Relaxed point defects in Rb2SnSi3O9 (P63/m)

Each is one defect in a periodic cell, named by the atoms that it adds and removes. Nearby atoms may have rearranged, and its site needn't be the most stable one. Unless it was free, the lattice is the bulk crystal's, which may come from another functional.

O in place of one Si atom (O55Rb12Si17Sn6, charge +1, atomic moments summing to 2.5 μB), loosely relaxed in r2SCAN:
90
Lattice="0 0 10.0793 10.5043 6.0646 0 0 12.1293 0" pbc="T T T"
Rb 3.555 10.053 0.629
Rb 10.496 10.189 0.553
Rb 7.009 16.159 0.634
O 2.934 4.433 1.051
O 2.456 7.361 1.124
O 6.447 10.504 1.059
O 8.708 12.338 1.15
O 5.157 6.279 1.193
O 9.52 7.477 1.164
O 6.057 13.459 1.168
O 9.902 16.725 1.199
O 1.731 12.271 1.342
O 4.097 2.473 2.384
Si 3.006 3.683 2.449
O 7.364 6.632 2.496
Si 5.729 6.927 2.536
Si 1.689 7.539 2.514
Si 8.703 7.587 2.546
O 1.148 9.112 2.518
Si 6.644 9.836 2.494
O 1.22 12.766 2.517
Si 9.214 12.993 2.516
Si 5.214 13.412 2.527
O 9.076 14.637 2.474
Si 10.165 15.878 2.534
O 0.337 6.609 2.563
O 5.571 8.569 2.551
O 8.134 9.143 2.641
O 4.323 12.011 2.688
O 1.534 3.038 2.783
O 1.681 12.127 3.627
O 3.112 4.485 3.824
O 6.298 10.75 3.773
O 5.242 6.312 3.936
O 2.542 7.378 3.855
O 9.509 7.374 3.915
O 8.657 12.407 3.892
O 6.026 13.629 3.897
O 9.889 16.62 3.934
Rb 7.045 4.088 4.475
Rb 3.527 10.01 4.483
Rb 10.351 10.198 4.53
Sn 3.548 6.076 5.048
Sn 6.998 12.212 5.042
Sn 10.45 6.054 5.101
Rb 3.5 2.025 5.524
Rb 0.041 8.076 5.656
Rb 6.983 8.121 5.655
O 1.839 5.805 6.103
O 0.722 1.515 6.183
O 4.5 4.702 6.199
O 8.826 5.9 6.247
O 4.133 7.627 6.221
O 1.08 10.829 6.175
O 7.986 10.812 6.168
O 5.328 11.961 6.167
O 7.707 13.708 6.211
Si 0.406 2.329 7.535
O 1.485 3.58 7.549
Si 1.333 5.221 7.507
O 6.647 5.546 7.524
O 9.414 9.08 7.471
O 4.957 9.685 7.54
Si 8.846 10.649 7.512
O 10.202 11.586 7.491
Si 5.327 4.568 7.556
Si 8.262 5.245 7.588
Si 3.883 8.421 7.586
O 2.39 9.128 7.61
Si 1.856 10.698 7.581
Si 4.827 11.328 7.55
O 3.195 11.642 7.587
Si 7.405 14.47 7.581
O 5.904 15.142 7.565
O 8.467 15.75 7.588
O 0.648 1.57 8.935
O 4.553 4.726 8.939
O 1.88 5.89 8.85
O 8.074 10.795 8.898
O 1.026 10.878 8.948
O 5.385 11.948 8.911
O 7.7 13.7 8.948
O 8.754 5.881 8.971
O 4.184 7.65 8.954
Rb 3.559 14.149 9.446
Rb 0.037 8.094 9.465
Rb 6.992 8.126 9.452
Sn 10.424 6.111 10.05
Sn 3.524 6.066 10.056
Sn 7.053 12.123 10.061

O in place of one Sn atom (O55Rb12Si18Sn5, charge -1, atomic moments summing to 0.8 μB), loosely relaxed in r2SCAN:
90
Lattice="0 0 10.0793 10.5043 6.0646 0 0 12.1293 0" pbc="T T T"
Sn 6.982 12.122 0.039
Rb 6.975 4.115 0.589
Rb 3.377 10.088 0.593
Rb 0.052 4.024 0.67
O 5.219 6.412 1.026
O 9.314 7.728 1.135
O 1.952 12.339 1.14
O 5.917 13.471 1.138
O 2.932 4.546 1.161
O 6.342 10.549 1.167
O 8.617 12.326 1.248
O 9.631 16.398 1.166
O 2.511 7.376 1.256
O 2.108 2.499 2.525
Si 3.17 3.758 2.53
Si 5.671 6.949 2.474
Si 8.626 7.658 2.546
Si 2.281 12.977 2.534
O 4.689 3.12 2.557
O 0.33 6.524 2.558
O 7.293 6.672 2.57
Si 1.657 7.51 2.6
O 5.467 8.58 2.606
O 1.076 9.055 2.592
Si 6.534 9.86 2.6
Si 9.197 12.884 2.628
Si 5.235 13.68 2.575
Si 10.066 15.796 2.559
O 8.013 9.197 2.815
O 3.922 12.747 2.81
O 9.033 14.499 2.779
O 5.076 6.181 3.736
O 2.822 4.496 3.911
O 9.487 7.42 3.882
O 6.177 10.725 3.896
O 1.669 12.374 3.893
O 6.181 13.608 3.863
O 9.84 16.64 3.899
O 2.432 7.365 4
O 8.707 12.182 3.982
Rb 0.034 4.006 4.417
Rb 7.039 4.125 4.366
Rb 3.416 10.128 4.371
Sn 0 0.001 4.976
Sn 3.544 6.007 5.045
Sn 6.986 12.194 5.07
Rb 7.061 8.145 5.568
Rb 3.48 14.133 5.632
Rb 0.022 8.078 5.692
O 0.622 1.589 6.14
O 4.663 4.65 6.111
O 8.793 5.86 6.114
O 4.426 7.423 6.2
O 0.957 10.837 6.19
O 5.317 12.04 6.212
O 7.699 13.738 6.233
O 1.948 5.711 6.293
O 7.882 10.834 6.274
O 2.538 9.009 6.985
Si 3.967 8.358 7.417
O 5.038 9.636 7.444
Si 0.243 2.328 7.48
Si 8.31 5.258 7.495
O 9.279 9.09 7.459
Si 1.878 10.475 7.453
Si 4.813 11.276 7.529
O 3.178 11.519 7.51
O 10.165 11.569 7.481
Si 5.345 4.585 7.556
Si 1.281 5.185 7.639
Si 8.784 10.678 7.571
Si 7.412 14.48 7.619
O 6.697 5.551 7.671
O 5.921 15.167 7.665
O 8.481 15.771 7.65
O 1.344 3.519 7.769
O 4.418 4.793 8.836
O 8.87 6.125 8.808
O 0.354 1.45 8.884
O 10.365 6.14 8.86
O 4.009 7.708 8.881
O 1.245 10.216 8.859
O 5.352 11.857 8.921
O 1.745 5.846 9.016
O 8.097 10.815 9.004
O 7.676 13.669 8.969
Rb 6.99 8.17 9.487
Rb 3.387 14.034 9.457
Rb 10.438 14.132 9.617
Sn 3.482 6.125 10.069
